Relaxed structures: Fm-3m Cu(111) on Fd-3m Pd13Te3(111)

13 cells of Cu(111) on 1 of Pd13Te3(111), with [13-4] along [10-1]; the film is strained by −1.0% and −1.0% in the plane and +0.6% along its normal. The learned potential PET-MAD placed the film on the substrate, for up to three pairs of terminations. DFT then relaxed up to 6 Å on each side of the interface, with the rest of the substrate held and the rest of the film rigid, and the same atoms of each slab alone.

The interface (Cu78Pd52Te12), relaxed in r2SCAN+rVV10:
142
Lattice="9.0118 0 0 -4.5059 7.8044 0 0 0 40.32" pbc="T T F"
Pd 0.006 2.636 7.46
Pd 4.512 2.607 7.455
Pd -2.228 6.501 7.463
Pd 2.244 6.498 7.46
Te -2.241 3.914 7.942
Te 2.255 3.911 7.946
Te 0.009 7.799 7.942
Pd 0.005 0.01 8.233
Pd 2.339 1.351 8.798
Pd 6.684 1.353 8.802
Pd 4.511 5.118 8.801
Pd 0.005 5.207 8.972
Pd 0.005 2.393 10.063
Pd 4.508 2.605 10.135
Pd -2.43 6.61 10.066
Pd 2.438 6.613 10.066
Pd -2.158 3.956 10.62
Pd 2.164 3.959 10.621
Pd 0.003 7.702 10.619
Te 0.004 0 10.847
Pd 2.267 1.31 11.718
Pd 6.749 1.312 11.719
Te 0.001 5.203 11.709
Pd 4.508 5.191 11.72
Te 4.506 2.602 12.647
Pd 0 2.734 12.741
Pd -2.138 6.437 12.741
Pd 2.138 6.437 12.741
Pd 0 0 13.335
Pd 4.506 0.218 13.49
Pd 2.442 3.793 13.49
Pd 6.57 3.793 13.49
Pd 0 5.203 14.487
Pd 2.138 1.234 14.581
Pd 6.874 1.234 14.581
Pd 4.506 5.336 14.581
Te 0 2.602 15.406
Pd 4.506 2.602 15.406
Te -2.253 6.504 15.406
Te 2.253 6.504 15.406
Pd -2.145 3.947 16.19
Pd 2.168 3.965 16.221
Pd 0.03 7.677 16.253
Pd -4.479 7.785 16.386
Pd 4.555 5.024 17.347
Pd 6.716 1.335 17.412
Pd 2.529 1.422 17.387
Pd -0.048 5.189 17.442
Pd 0.106 2.491 17.967
Pd 2.373 6.478 17.98
Pd -2.346 6.642 18.026
Te 4.675 2.615 18.063
Pd 2.389 3.786 19.042
Pd -2.2 3.921 19.014
Te -0.045 0.083 19.197
Pd 4.594 0.117 19.22
Te 0.533 5.366 19.894
Pd 4.652 5.302 20.196
Pd 2.119 1.01 20.338
Pd 6.776 1.671 20.485
Pd 4.278 2.634 20.625
Pd 0.136 2.93 20.58
Pd -1.801 6.126 20.576
Pd 2.469 6.842 20.672
Cu 4.679 0.048 21.979
Cu 3.652 4.238 22.537
Cu 6.064 4.777 22.474
Cu 4.356 6.594 22.546
Cu 0.539 1.208 22.556
Cu 7.112 0.554 22.738
Cu 2.988 1.819 22.666
Cu 5.452 2.342 22.738
Cu -1.232 2.97 22.669
Cu 1.263 3.595 22.716
Cu -0.51 5.379 22.654
Cu -2.234 7.293 22.685
Cu 1.851 5.977 22.84
Cu -3.249 6.196 24.639
Cu -0.81 6.815 24.649
Cu 8.55 0.182 24.679
Cu 1.932 0.816 24.707
Cu 4.363 1.381 24.695
Cu 0.197 2.585 24.703
Cu 2.655 3.219 24.702
Cu 5.064 3.81 24.66
Cu -1.55 4.4 24.677
Cu 3.346 5.6 24.701
Cu 6.799 1.992 24.761
Cu 0.871 4.979 24.771
Cu 1.572 7.418 24.754
Cu 4.708 5.217 26.747
Cu -1.887 5.82 26.739
Cu 3.311 0.411 26.751
Cu 5.73 1.014 26.786
Cu -0.839 1.601 26.774
Cu 1.58 2.22 26.762
Cu 4.01 2.818 26.76
Cu 6.428 3.423 26.767
Cu -0.17 4.003 26.778
Cu 2.277 4.618 26.777
Cu 0.528 6.415 26.777
Cu 2.969 7.014 26.766
Cu -3.617 7.609 26.759
Cu 4.676 0.001 28.831
Cu 7.103 0.601 28.831
Cu 0.517 1.201 28.831
Cu 2.943 1.802 28.831
Cu 5.37 2.402 28.831
Cu -1.216 3.002 28.831
Cu 1.21 3.603 28.831
Cu 3.637 4.203 28.831
Cu 6.063 4.803 28.831
Cu -0.523 5.404 28.831
Cu 1.904 6.004 28.831
Cu 4.33 6.604 28.831
Cu -2.256 7.205 28.831
Cu 8.485 0.193 30.876
Cu 1.9 0.793 30.876
Cu 4.326 1.394 30.876
Cu 6.752 1.994 30.876
Cu 0.166 2.595 30.876
Cu 2.593 3.195 30.876
Cu 5.019 3.795 30.876
Cu -1.567 4.396 30.876
Cu 0.86 4.996 30.876
Cu 3.286 5.596 30.876
Cu -3.299 6.197 30.876
Cu -0.873 6.797 30.876
Cu 1.553 7.397 30.876
Cu 3.287 0.393 32.919
Cu 5.713 0.994 32.919
Cu -0.873 1.594 32.919
Cu 1.554 2.194 32.919
Cu 3.98 2.795 32.919
Cu 6.406 3.395 32.919
Cu -0.179 3.995 32.919
Cu 2.247 4.596 32.919
Cu 4.673 5.196 32.919
Cu -1.912 5.797 32.919
Cu 0.514 6.397 32.919
Cu 2.94 6.997 32.919
Cu -3.645 7.598 32.919

The strained slab of Fm-3m Cu(111) alone (Cu78), relaxed in r2SCAN+rVV10:
78
Lattice="9.0118 0 0 -4.5059 7.8044 0 0 0 24" pbc="T T F"
Cu 7.167 0.58 6.848
Cu 0.582 1.181 6.848
Cu 3.008 1.781 6.848
Cu 5.434 2.381 6.848
Cu -1.151 2.982 6.848
Cu 1.275 3.582 6.848
Cu 3.701 4.182 6.848
Cu 6.127 4.783 6.848
Cu -0.458 5.383 6.848
Cu 1.968 5.983 6.848
Cu 4.394 6.584 6.848
Cu -2.191 7.184 6.848
Cu 0.235 7.784 6.848
Cu 8.554 0.189 8.899
Cu 1.969 0.789 8.899
Cu 4.395 1.39 8.899
Cu 6.821 1.99 8.899
Cu 0.236 2.59 8.899
Cu 2.662 3.191 8.899
Cu 5.088 3.791 8.899
Cu -1.497 4.391 8.899
Cu 0.929 4.992 8.899
Cu 3.355 5.592 8.899
Cu -3.23 6.192 8.899
Cu -0.804 6.793 8.899
Cu 1.622 7.393 8.899
Cu 3.346 0.393 10.959
Cu 5.772 0.993 10.959
Cu -0.813 1.594 10.959
Cu 1.613 2.194 10.959
Cu 4.039 2.794 10.959
Cu 6.466 3.395 10.959
Cu -0.12 3.995 10.959
Cu 2.306 4.595 10.959
Cu 4.733 5.196 10.959
Cu -1.853 5.796 10.959
Cu 0.573 6.396 10.959
Cu 3 6.997 10.959
Cu -3.586 7.597 10.959
Cu 7.149 0.584 13.022
Cu 0.563 1.184 13.022
Cu 2.99 1.784 13.022
Cu 5.416 2.385 13.022
Cu -1.17 2.985 13.022
Cu 1.256 3.586 13.022
Cu 3.683 4.186 13.022
Cu 6.109 4.786 13.022
Cu -0.477 5.387 13.022
Cu 1.95 5.987 13.022
Cu 4.376 6.587 13.022
Cu -2.21 7.188 13.022
Cu 0.217 7.788 13.022
Cu 8.531 0.176 15.066
Cu 1.946 0.776 15.066
Cu 4.372 1.377 15.066
Cu 6.798 1.977 15.066
Cu 0.213 2.577 15.066
Cu 2.639 3.178 15.066
Cu 5.065 3.778 15.066
Cu -1.52 4.378 15.066
Cu 0.906 4.979 15.066
Cu 3.332 5.579 15.066
Cu -3.253 6.179 15.066
Cu -0.827 6.78 15.066
Cu 1.599 7.38 15.066
Cu 3.333 0.376 17.109
Cu 5.759 0.977 17.109
Cu -0.826 1.577 17.109
Cu 1.6 2.177 17.109
Cu 4.026 2.778 17.109
Cu 6.452 3.378 17.109
Cu -0.133 3.978 17.109
Cu 2.293 4.579 17.109
Cu 4.719 5.179 17.109
Cu -1.866 5.779 17.109
Cu 0.56 6.38 17.109
Cu 2.986 6.98 17.109
Cu -3.599 7.58 17.109

The interface (Cu78Pd52Te12), relaxed in r2SCAN+rVV10:
142
Lattice="9.0118 0 0 -4.5059 7.8044 0 0 0 40.32" pbc="T T F"
Pd 0 2.679 7.334
Pd -2.192 6.479 7.334
Pd 2.201 6.478 7.337
Te 4.511 0.044 7.934
Te 2.291 3.887 7.934
Te 6.726 3.892 7.937
Pd 0.005 0.01 8.101
Pd 2.326 1.346 8.701
Pd 6.694 1.346 8.701
Pd 4.505 5.132 8.705
Pd 0.002 5.209 8.824
Pd 0.004 2.399 9.934
Pd 4.511 2.604 9.911
Pd -2.429 6.608 9.936
Pd 2.43 6.611 9.938
Pd -2.153 3.959 10.566
Pd 2.161 3.959 10.562
Pd -0.001 7.697 10.564
Te 0.001 0.001 10.722
Pd 2.266 1.312 11.598
Pd 6.747 1.313 11.598
Te 0.002 5.202 11.601
Pd 4.508 5.191 11.6
Te 4.506 2.602 12.523
Pd 0 2.734 12.617
Pd -2.138 6.437 12.617
Pd 2.138 6.437 12.617
Pd 0 0 13.211
Pd 4.506 0.218 13.366
Pd 2.442 3.793 13.366
Pd 6.57 3.793 13.366
Pd 0 5.203 14.362
Pd 2.138 1.234 14.456
Pd 6.874 1.234 14.456
Pd 4.506 5.336 14.456
Te 0 2.602 15.282
Pd 4.506 2.602 15.282
Te -2.253 6.504 15.282
Te 2.253 6.504 15.282
Pd 0.02 0.008 16.018
Pd -2.17 3.931 16.083
Pd -0.01 7.697 16.137
Pd 2.148 3.947 16.159
Pd 4.527 4.99 17.22
Pd 2.425 1.406 17.304
Pd 6.633 1.365 17.274
Pd -0.072 5.19 17.27
Pd 2.256 6.433 17.898
Pd -2.342 6.605 17.935
Pd 0.024 2.541 17.952
Te 4.535 2.58 18.026
Te 4.354 7.78 18.6
Pd -2.211 3.997 18.973
Pd 4.597 0.103 19.084
Pd 2.357 3.824 19.119
Te 0.044 5.195 19.786
Pd 4.442 5.43 20.03
Pd 7 1.421 20.203
Pd 2.673 1.386 20.508
Pd 4.866 2.914 20.597
Pd -2.033 6.411 20.648
Pd 2.039 6.567 20.628
Pd 0.284 2.802 20.697
Pd 0.289 0.134 21.009
Cu 2.562 4.076 21.848
Cu 5.961 0.548 22.517
Cu 6.671 2.958 22.512
Cu 4.95 4.703 22.572
Cu -0.945 7.729 22.637
Cu 1.722 1.73 22.791
Cu 4.114 2.29 22.805
Cu -1.573 5.297 22.841
Cu 0.84 5.925 22.763
Cu 3.306 6.511 22.785
Cu -0.707 1.255 22.889
Cu 0.145 3.61 22.961
Cu -3.266 7.028 22.999
Cu 5.657 1.932 24.7
Cu 3.9 3.741 24.746
Cu 0.455 7.365 24.735
Cu 7.352 0.117 24.811
Cu 3.199 1.31 24.818
Cu 6.31 4.335 24.756
Cu 2.184 5.506 24.774
Cu 0.758 0.739 24.875
Cu -0.977 2.579 24.874
Cu 1.517 3.127 24.86
Cu -0.23 4.972 24.895
Cu 4.588 6.104 24.871
Cu -1.934 6.733 24.91
Cu 5.282 3.344 26.838
Cu 2.157 0.354 26.906
Cu 4.598 0.949 26.851
Cu 6.999 1.546 26.87
Cu 0.418 2.156 26.907
Cu 2.869 2.744 26.882
Cu -1.322 3.967 26.899
Cu 1.128 4.546 26.898
Cu 3.538 5.133 26.879
Cu -3.039 5.745 26.896
Cu -0.594 6.37 26.915
Cu 1.809 6.941 26.861
Cu 4.227 7.548 26.901
Cu 5.955 0.541 28.951
Cu -0.631 1.141 28.951
Cu 1.795 1.741 28.951
Cu 4.221 2.342 28.951
Cu 6.648 2.942 28.951
Cu 0.062 3.542 28.951
Cu 2.488 4.143 28.951
Cu 4.915 4.743 28.951
Cu -1.671 5.343 28.951
Cu 0.755 5.944 28.951
Cu 3.182 6.544 28.951
Cu -3.404 7.144 28.951
Cu -0.978 7.745 28.951
Cu 7.337 0.133 30.996
Cu 0.751 0.733 30.996
Cu 3.178 1.333 30.996
Cu 5.604 1.934 30.996
Cu -0.982 2.534 30.996
Cu 1.445 3.135 30.996
Cu 3.871 3.735 30.996
Cu 6.297 4.335 30.996
Cu -0.289 4.936 30.996
Cu 2.138 5.536 30.996
Cu 4.564 6.136 30.996
Cu -2.022 6.737 30.996
Cu 0.405 7.337 30.996
Cu 2.139 0.333 33.039
Cu 4.565 0.933 33.039
Cu 6.991 1.534 33.039
Cu 0.406 2.134 33.039
Cu 2.832 2.734 33.039
Cu 5.258 3.335 33.039
Cu -1.328 3.935 33.039
Cu 1.099 4.535 33.039
Cu 3.525 5.136 33.039
Cu -3.061 5.736 33.039
Cu -0.634 6.337 33.039
Cu 1.792 6.937 33.039
Cu 4.218 7.537 33.039

The interface (Cu78Pd52Te12), relaxed in r2SCAN+rVV10:
142
Lattice="9.0118 0 0 -4.5059 7.8044 0 0 0 40.32" pbc="T T F"
Pd 0.009 0.009 7.391
Pd -2.143 3.969 7.383
Pd 2.152 3.972 7.382
Pd 0.007 7.681 7.383
Te 0.003 5.204 7.915
Pd 2.34 1.354 8.042
Pd 6.685 1.353 8.044
Pd 4.511 5.117 8.04
Te 4.511 2.607 8.672
Pd 0.005 2.599 8.869
Pd -2.252 6.513 8.866
Pd 2.263 6.513 8.868
Te -4.504 7.802 9.871
Pd 4.509 0.141 10.027
Pd 2.373 3.837 10.026
Pd 6.643 3.836 10.026
Pd 0.002 5.205 10.451
Pd 2.056 1.187 10.755
Pd 6.962 1.188 10.756
Pd 4.509 5.431 10.755
Pd 4.508 2.605 11.604
Pd 0.002 2.76 11.785
Pd -2.116 6.426 11.784
Pd 2.116 6.426 11.784
Pd 0 0 12.617
Te 4.506 0 12.617
Te -2.253 3.902 12.617
Te 2.253 3.902 12.617
Pd 2.368 1.367 13.443
Pd 6.644 1.367 13.443
Pd 4.506 5.07 13.443
Pd 0 5.203 13.536
Pd 0 2.383 14.533
Pd -2.442 6.613 14.533
Pd 2.442 6.613 14.533
Pd 4.506 2.602 14.688
Pd -2.138 3.969 15.282
Pd 2.138 3.969 15.282
Pd 0 7.672 15.282
Te 0 0 15.376
Pd 2.225 1.281 16.342
Pd 6.778 1.289 16.337
Te -0.002 5.231 16.279
Pd 4.505 5.24 16.311
Te 4.503 2.589 17.213
Pd -0.009 2.763 17.29
Pd -2.172 6.435 17.323
Pd 2.159 6.436 17.334
Pd -0.01 0.06 17.908
Pd 4.493 0.199 17.967
Pd 2.445 3.788 17.98
Pd 6.552 3.801 17.994
Pd 0.009 5.216 18.981
Pd 4.492 5.26 19.208
Pd 2.295 1.329 19.35
Pd 6.707 1.324 19.295
Te -0.007 2.508 19.904
Te -2.243 6.547 19.951
Te 2.214 6.499 19.983
Pd 4.517 0.076 20.629
Pd 4.545 2.799 20.55
Pd 2.08 3.945 20.624
Pd -2.011 4.01 20.624
Pd 4.459 7.717 20.619
Cu 2.674 1.013 22.445
Cu 7.501 2.205 22.595
Cu 4.029 5.812 22.593
Cu -2.566 6.395 22.632
Cu 2.312 7.631 22.591
Cu 5.092 1.569 22.709
Cu 0.926 2.804 22.694
Cu 3.343 3.396 22.747
Cu 5.704 3.988 22.735
Cu -0.8 4.609 22.764
Cu 1.595 5.229 22.766
Cu 0.269 0.45 22.937
Cu -0.133 6.964 22.877
Cu 3.689 1.982 24.745
Cu 2.655 6.219 24.744
Cu 5.436 0.198 24.788
Cu 7.811 0.813 24.776
Cu 1.302 1.426 24.809
Cu 6.112 2.593 24.755
Cu -0.473 3.172 24.754
Cu 1.957 3.801 24.783
Cu 4.371 4.404 24.769
Cu -2.213 5.001 24.758
Cu 0.22 5.581 24.834
Cu 5.072 6.763 24.784
Cu -1.559 7.416 24.755
Cu 4.041 0.581 26.823
Cu -0.114 1.784 26.838
Cu 2.325 2.39 26.849
Cu 4.739 2.985 26.828
Cu -1.846 3.585 26.821
Cu 0.578 4.175 26.848
Cu 3.006 4.794 26.832
Cu 5.432 5.382 26.844
Cu -1.162 5.992 26.84
Cu 1.279 6.59 26.846
Cu 3.698 7.193 26.827
Cu -2.892 7.787 26.841
Cu 6.47 1.19 26.851
Cu 0.253 0.395 28.905
Cu 2.679 0.995 28.905
Cu 5.106 1.596 28.905
Cu 7.532 2.196 28.905
Cu 0.946 2.796 28.905
Cu 3.373 3.397 28.905
Cu 5.799 3.997 28.905
Cu -0.787 4.597 28.905
Cu 1.64 5.198 28.905
Cu 4.066 5.798 28.905
Cu -2.52 6.398 28.905
Cu -0.093 6.999 28.905
Cu 2.333 7.599 28.905
Cu 5.457 0.188 30.95
Cu 7.883 0.788 30.95
Cu 1.298 1.388 30.95
Cu 3.724 1.989 30.95
Cu 6.15 2.589 30.95
Cu -0.435 3.189 30.95
Cu 1.991 3.79 30.95
Cu 4.417 4.39 30.95
Cu -2.168 4.99 30.95
Cu 0.258 5.591 30.95
Cu 2.684 6.191 30.95
Cu -3.901 6.791 30.95
Cu -1.475 7.392 30.95
Cu 4.071 0.589 32.993
Cu 6.497 1.189 32.993
Cu -0.088 1.789 32.993
Cu 2.338 2.39 32.993
Cu 4.764 2.99 32.993
Cu -1.821 3.59 32.993
Cu 0.605 4.191 32.993
Cu 3.031 4.791 32.993
Cu 5.457 5.391 32.993
Cu -1.128 5.992 32.993
Cu 1.298 6.592 32.993
Cu 3.724 7.192 32.993
Cu -2.861 7.793 32.993
